Relaxed structures: Im-3m Li(110) on Fd-3m YPt2(110)

9 cells of Li(110) on 2 of YPt2(110), with [1-11] along [1-1-2]; the film is strained by +3.6% and +3.6% in the plane and −2.9% along its normal. The learned potential PET-MAD placed the film on the substrate, for up to three pairs of terminations. DFT then relaxed up to 6 Å on each side of the interface, with the rest of the substrate held and the rest of the film rigid, and the same atoms of each slab alone.

The interface (Li45Pt40Y20), relaxed in r2SCAN+rVV10:
105
Lattice="5.3971 7.6326 0 -5.3971 7.6326 0 0 0 35.84" pbc="T T F"
Y 0.004 5.869 6.759
Y -2.697 11.309 6.761
Y 2.7 11.309 6.761
Y 0.004 13.501 6.759
Pt -4.046 8.593 7.091
Pt -1.345 8.582 7.091
Pt 1.351 8.593 7.091
Pt 4.052 8.582 7.091
Pt -0.004 3.143 7.699
Pt -2.701 6.404 7.702
Pt 2.696 6.404 7.702
Pt -0.004 10.775 7.699
Pt -1.343 4.778 9.379
Pt 1.355 4.763 9.381
Pt -1.343 12.411 9.379
Pt 1.355 12.396 9.381
Y -5.389 7.641 9.473
Y 0.008 7.641 9.473
Y -2.692 9.529 9.473
Y 2.706 9.529 9.473
Pt -0.002 2.851 10.652
Pt -2.699 6.691 10.652
Pt 2.698 6.691 10.652
Pt -0.002 10.484 10.652
Y -2.699 3.816 12.021
Y 2.699 3.816 12.021
Y 0 5.724 12.021
Pt -4.048 8.587 12.021
Pt -1.349 8.587 12.021
Pt 1.349 8.587 12.021
Pt 4.048 8.587 12.021
Y 0 13.357 12.021
Pt 0 2.862 13.37
Pt -2.699 6.679 13.37
Pt 2.699 6.679 13.37
Pt 0 10.495 13.37
Y -0.018 0.027 14.64
Pt -1.423 4.706 14.674
Pt 1.277 4.816 14.673
Y -0.018 7.634 14.663
Y -2.706 9.543 14.662
Y 2.675 9.522 14.654
Pt -1.421 12.368 14.687
Pt 1.279 12.456 14.675
Pt 0.004 2.923 16.105
Pt -2.678 6.612 16.067
Pt 2.659 6.625 16.106
Pt -0.004 10.552 16.066
Pt 4.103 8.534 17.297
Pt -3.976 8.593 17.274
Pt -1.299 8.559 17.293
Pt 1.378 8.658 17.34
Y 0.003 13.45 17.32
Y -0.009 5.759 17.379
Y 2.708 11.325 17.366
Y -2.712 11.417 17.391
Pt -0.172 10.736 18.747
Pt 0.105 2.882 18.809
Pt -2.574 6.481 18.76
Pt 2.52 6.626 18.811
Li -0.218 7.69 19.606
Li -4.542 7.861 19.616
Li -2.43 9.37 19.558
Li 3.945 8.592 19.793
Li 1.675 9.479 19.789
Li 1.3 12.472 20.005
Li -1.45 4.498 20.108
Li 1.318 4.758 20.083
Li -1.319 12.659 20.087
Li 0.78 2.421 21.574
Li -2.508 7.061 21.567
Li 1.949 7.113 21.591
Li -0.374 10.059 21.635
Li 4.932 7.09 22.23
Li 3.27 10.026 22.259
Li 3.05 4.433 22.487
Li -0.365 5.18 22.47
Li 1.351 12.273 22.547
Li -0.441 2.228 24.563
Li -2.24 4.772 24.563
Li 1.358 4.772 24.563
Li -4.039 7.316 24.563
Li -0.441 7.316 24.563
Li 3.157 7.316 24.563
Li -2.24 9.861 24.563
Li 1.358 9.861 24.563
Li -0.441 12.405 24.563
Li 1.357 2.211 26.93
Li -0.442 4.755 26.93
Li 3.156 4.755 26.93
Li -2.241 7.299 26.93
Li 1.357 7.299 26.93
Li 4.955 7.299 26.93
Li -0.442 9.843 26.93
Li 3.156 9.843 26.93
Li 1.357 12.387 26.93
Li -0.445 2.226 29.251
Li -2.244 4.771 29.251
Li 1.354 4.771 29.251
Li -4.043 7.315 29.251
Li -0.445 7.315 29.251
Li 3.153 7.315 29.251
Li -2.244 9.859 29.251
Li 1.354 9.859 29.251
Li -0.445 12.403 29.251

The strained slab of Im-3m Li(110) alone (Li45), relaxed in r2SCAN+rVV10:
45
Lattice="5.3971 7.6326 0 -5.3971 7.6326 0 0 0 22.4" pbc="T T F"
Li -0.432 2.253 6.51
Li -2.23 4.8 6.519
Li 1.367 4.803 6.511
Li -0.436 7.346 6.532
Li 3.164 7.341 6.527
Li -4.03 7.352 6.516
Li -2.225 9.895 6.526
Li 1.369 9.886 6.519
Li -0.422 12.444 6.512
Li 1.365 2.201 8.842
Li 3.181 4.728 8.832
Li -0.422 4.754 8.84
Li -2.238 7.282 8.845
Li 1.383 7.288 8.842
Li 4.974 7.283 8.842
Li -0.422 9.815 8.848
Li 3.181 9.833 8.844
Li 1.366 12.363 8.845
Li -0.423 2.227 11.201
Li -2.221 4.771 11.201
Li 1.377 4.771 11.201
Li -4.021 7.315 11.201
Li -0.422 7.315 11.201
Li 3.176 7.315 11.201
Li -2.221 9.859 11.201
Li 1.376 9.859 11.201
Li -0.423 12.403 11.201
Li 1.376 2.209 13.568
Li -0.423 4.753 13.568
Li 3.175 4.753 13.568
Li -2.223 7.298 13.568
Li 1.376 7.298 13.568
Li 4.974 7.298 13.568
Li -0.423 9.842 13.568
Li 3.175 9.842 13.568
Li 1.376 12.386 13.568
Li -0.426 2.225 15.89
Li -2.225 4.769 15.89
Li 1.373 4.769 15.89
Li -4.024 7.313 15.89
Li -0.426 7.313 15.89
Li 3.172 7.313 15.89
Li -2.225 9.858 15.89
Li 1.373 9.858 15.89
Li -0.426 12.402 15.89

The interface (Li45Pt40Y20), relaxed in r2SCAN+rVV10:
105
Lattice="5.3971 7.6326 0 -5.3971 7.6326 0 0 0 38.4" pbc="T T F"
Pt -2.697 7.082 7.493
Pt 2.7 7.082 7.493
Y 0.003 7.428 8.483
Y -2.697 9.631 8.531
Y 2.7 9.631 8.531
Y 0.003 15.06 8.483
Pt -1.336 4.707 8.905
Pt 1.338 4.702 8.904
Pt -1.336 12.34 8.905
Pt 1.338 12.335 8.904
Pt -0.002 2.526 9.603
Pt -0.002 10.158 9.603
Pt -2.7 6.668 10.055
Pt 2.697 6.668 10.055
Pt -4.049 8.598 11.337
Pt -1.346 8.593 11.34
Pt 1.348 8.598 11.337
Pt 4.051 8.593 11.34
Y -2.695 11.418 11.342
Y 2.702 11.418 11.342
Y 0.003 5.72 11.364
Y 0.003 13.352 11.364
Pt 0.001 2.923 12.554
Pt 0.001 10.556 12.554
Pt -2.7 6.707 12.694
Pt 2.697 6.707 12.694
Y 0 0 13.978
Pt -1.349 4.77 13.978
Pt 1.349 4.77 13.978
Y 0 7.633 13.978
Y -2.699 9.541 13.978
Y 2.699 9.541 13.978
Pt -1.349 12.403 13.978
Pt 1.349 12.403 13.978
Pt 2.697 6.66 15.341
Pt 0.005 2.902 15.373
Pt -2.706 6.651 15.36
Pt -0.001 10.533 15.37
Y -2.695 3.836 16.6
Y 0.011 5.684 16.576
Pt -4.042 8.597 16.643
Pt -1.343 8.579 16.624
Pt 1.354 8.596 16.628
Pt 4.055 8.588 16.626
Y -2.693 11.455 16.615
Y 0.001 13.316 16.572
Pt -2.694 6.717 18.042
Pt 2.699 6.701 17.999
Pt -0.009 2.704 18.228
Pt -0.016 10.324 18.22
Y 0.003 7.502 19.237
Y 2.724 9.556 19.214
Y 0.031 15.099 19.245
Pt 1.379 4.744 19.279
Pt -1.305 4.798 19.292
Y -2.713 9.563 19.262
Pt -1.312 12.419 19.266
Pt 1.399 12.351 19.267
Pt -2.766 7.005 20.744
Pt 2.646 6.989 20.656
Li 0.043 3.041 20.845
Li 0.004 10.715 20.793
Li -2.565 4.387 21.483
Li 2.76 4.509 21.472
Li 0.218 13.216 21.53
Li 0.08 5.788 21.594
Li 4.249 8.239 22.068
Li -1.348 8.598 22.052
Li 1.585 8.763 22.095
Li -3.852 8.602 22.763
Li -2.299 6.256 23.594
Li 2.251 6.42 23.556
Li 0.123 3.841 23.899
Li 1.24 11.249 23.891
Li -1.814 11.021 23.975
Li -0.164 14.01 24.158
Li 0 8.34 24.336
Li 3.438 9.4 24.26
Li -0.111 1.193 26.382
Li -1.91 3.738 26.382
Li 1.688 3.738 26.382
Li -3.709 6.282 26.382
Li -0.11 6.282 26.382
Li 3.487 6.282 26.382
Li -1.91 8.826 26.382
Li 1.689 8.826 26.382
Li -0.11 11.37 26.382
Li -0.111 3.72 28.749
Li -1.91 6.264 28.749
Li 1.688 6.264 28.749
Li -3.71 8.809 28.749
Li -0.111 8.809 28.749
Li 3.487 8.809 28.749
Li -1.911 11.353 28.749
Li 1.688 11.353 28.749
Li -0.111 13.897 28.749
Li -0.114 1.192 31.071
Li -1.913 3.736 31.071
Li 1.685 3.736 31.071
Li -3.712 6.28 31.071
Li -0.114 6.28 31.071
Li 3.484 6.28 31.071
Li -1.913 8.824 31.071
Li 1.685 8.824 31.071
Li -0.114 11.369 31.071

The interface (Li45Pt40Y20), relaxed in r2SCAN+rVV10:
105
Lattice="5.3971 7.6326 0 -5.3971 7.6326 0 0 0 38.4" pbc="T T F"
Pt -0.007 2.519 7.62
Pt -2.704 7.035 7.625
Pt 2.693 7.035 7.625
Pt -0.007 10.152 7.62
Y -0.003 7.498 8.548
Y -2.704 9.685 8.543
Y 2.693 9.685 8.543
Y -0.003 15.131 8.548
Pt -1.355 4.769 8.888
Pt 1.345 4.776 8.889
Pt -1.355 12.401 8.888
Pt 1.345 12.409 8.889
Pt 0.001 2.881 10.2
Pt -2.698 6.658 10.205
Pt 2.699 6.658 10.205
Pt 0.001 10.514 10.2
Y 0 5.747 11.485
Pt -4.044 8.589 11.5
Pt -1.345 8.584 11.502
Pt 1.353 8.589 11.5
Pt 4.052 8.584 11.502
Y -2.697 11.426 11.484
Y 2.7 11.426 11.484
Y 0 13.379 11.485
Pt 0 2.862 12.835
Pt -2.699 6.679 12.835
Pt 2.699 6.679 12.835
Pt 0 10.495 12.835
Y 0 0 14.184
Pt -1.349 4.77 14.184
Pt 1.349 4.77 14.184
Y 0 7.633 14.184
Y -2.699 9.541 14.184
Y 2.699 9.541 14.184
Pt -1.349 12.403 14.184
Pt 1.349 12.403 14.184
Pt 0.005 2.897 15.563
Pt -2.7 6.641 15.581
Pt 2.698 6.646 15.565
Pt -0.006 10.53 15.563
Y -2.695 3.866 16.748
Y 0.024 5.678 16.742
Y -0.018 13.31 16.742
Pt -4.035 8.596 16.829
Pt -1.349 8.585 16.828
Pt 1.355 8.6 16.794
Pt 4.054 8.59 16.794
Y -2.696 11.444 16.756
Pt -0.011 2.704 18.387
Pt -2.699 6.864 18.433
Pt 2.697 6.868 18.387
Pt 0.008 10.337 18.387
Pt 1.34 4.795 19.319
Y -0.007 7.551 19.303
Y 2.698 9.638 19.323
Pt -1.342 12.429 19.319
Y 0.007 15.184 19.302
Pt -1.362 4.77 19.427
Pt 1.361 12.402 19.426
Y -2.699 9.694 19.455
Li 0.088 2.981 20.953
Li 2.696 6.239 21.025
Li -2.699 6.719 21.04
Li -0.09 10.615 20.953
Li -0.091 5.476 21.596
Li 0.088 13.11 21.596
Li -2.7 3.971 21.68
Li 1.253 8.503 22.145
Li 4.135 8.502 22.144
Li -2.7 11.419 23.09
Li -4.219 8.58 23.43
Li -1.183 8.582 23.436
Li -0.614 3.616 23.896
Li 0.609 11.251 23.896
Li -2.7 5.912 23.952
Li 1.031 6.359 24.012
Li 4.361 6.361 24.013
Li 2.695 9.281 24.222
Li -0.902 1.292 26.261
Li -2.701 3.836 26.261
Li 0.897 3.836 26.261
Li -4.5 6.38 26.261
Li -0.902 6.38 26.261
Li 2.696 6.38 26.261
Li -2.701 8.924 26.261
Li 0.897 8.924 26.261
Li -0.902 11.469 26.261
Li 0.896 1.274 28.628
Li -0.903 3.819 28.628
Li 2.695 3.819 28.628
Li -2.702 6.363 28.628
Li 0.896 6.363 28.628
Li 4.494 6.363 28.628
Li -0.903 8.907 28.628
Li 2.695 8.907 28.628
Li 0.896 11.451 28.628
Li -0.906 1.29 30.95
Li -2.705 3.834 30.95
Li 0.893 3.834 30.95
Li -4.504 6.378 30.95
Li -0.906 6.378 30.95
Li 2.692 6.378 30.95
Li -2.705 8.923 30.95
Li 0.893 8.923 30.95
Li -0.906 11.467 30.95
